Relaxed crystal structures

Na3BiCo2W2O12 (P1), relaxed in r2SCAN+U:
{"group": "P1", "cell": {"a": 5.42, "b": 5.449, "c": 7.833, "alpha": 90.29, "beta": 89.38, "gamma": 90.2}, "sites": [["Na", "1a", 0.243, 0, 0.5], ["Na", "1a", 0.7373, 0.5059, 0.4984], ["Na", "1a", 0.7316, 0.458, -0.0005], ["Bi", "1a", 0.2195, 0.9366, 1.0013], ["Co", "1a", 0.2303, 0.4854, 0.2534], ["Co", "1a", 0.7413, 0.9799, 0.7561], ["W", "1a", 0.2409, 0.4851, 0.7354], ["W", "1a", 0.7374, 0.9913, 0.2633], ["O", "1a", 0.0524, 0.8153, 0.2623], ["O", "1a", 0.9633, 0.3021, 0.7162], ["O", "1a", 0.0704, 0.8071, 0.7412], ["O", "1a", 0.9708, 0.2916, 0.288], ["O", "1a", 0.193, 0.5288, 0.9933], ["O", "1a", 0.8241, 1.0289, 0.0086], ["O", "1a", 0.308, 0.5191, 0.5081], ["O", "1a", 0.709, 0.9746, 0.4952], ["O", "1a", 0.4569, 0.2317, 0.7733], ["O", "1a", 0.5502, 0.72, 0.2158], ["O", "1a", 0.4871, 0.2158, 0.2321], ["O", "1a", 0.5447, 0.7195, 0.786]]}

K3BiCo2W2O12 (P42/nnm), relaxed in r2SCAN+U:
{"group": "P4_2/nnm", "origin": 2, "cell": {"a": 8.013, "c": 7.528}, "sites": [["K", "2a", 0.25, 0.75, 0.25], ["K", "4c", 0.25, 0.25, 0.25], ["Bi", "2b", 0.75, 0.25, 0.25], ["Co", "4e", 0, 0, 0.5], ["W", "4f", 0, 0, 0], ["O", "8m", 0.0182, 0.9818, 0.2536], ["O", "16n", 0.0075, 0.7385, 0.5291]]}

Ba2CoWO6 (Fm-3m), relaxed in HSE06:
{"group": "Fm-3m", "cell": {"a": 8.105}, "sites": [["Ba", "8c", 0.25, 0.25, 0.25], ["Co", "4a", 0, 0, 0], ["W", "4b", 0.5, 0.5, 0.5], ["O", "24e", 0.2633, 0, 0]]}

Ca2CoWO6 (P21/c), relaxed in r2SCAN+U:
{"group": "P2_1/n", "cell": {"a": 5.405, "b": 5.59, "c": 7.713, "beta": 90.34}, "sites": [["Ca", "4e", 0.9862, 0.0554, 0.2526], ["Co", "2b", 0.5, 0, 0], ["W", "2c", 0.5, 0, 0.5], ["O", "4e", 0.0946, 0.4683, 0.2392], ["O", "4e", 0.7128, 0.3077, 0.0451], ["O", "4e", 0.1873, 0.2172, 0.9469]]}

Zn2CoWO6 (R3), relaxed in r2SCAN+U:
{"group": "R3", "cell": {"a": 5.184, "c": 13.844}, "sites": [["Zn", "3a", 0, 0, 0.368], ["Zn", "3a", 0, 0, 0.9065], ["Co", "3a", 0, 0, 0.6576], ["W", "3a", 0, 0, 0.1557], ["O", "9b", 0.284, 0.985, 0.2517], ["O", "9b", 0.652, 0.9638, 0.7544]]}

Cd2CoWO6 (P21/c), relaxed in r2SCAN+U:
{"group": "P2_1/n", "cell": {"a": 5.37, "b": 5.501, "c": 7.772, "beta": 89.85}, "sites": [["Cd", "4e", 0.9886, 0.0468, 0.2505], ["Co", "2b", 0.5, 0, 0], ["W", "2c", 0.5, 0, 0.5], ["O", "4e", 0.1045, 0.4577, 0.2371], ["O", "4e", 0.7091, 0.3097, 0.0496], ["O", "4e", 0.1822, 0.2115, 0.9392]]}
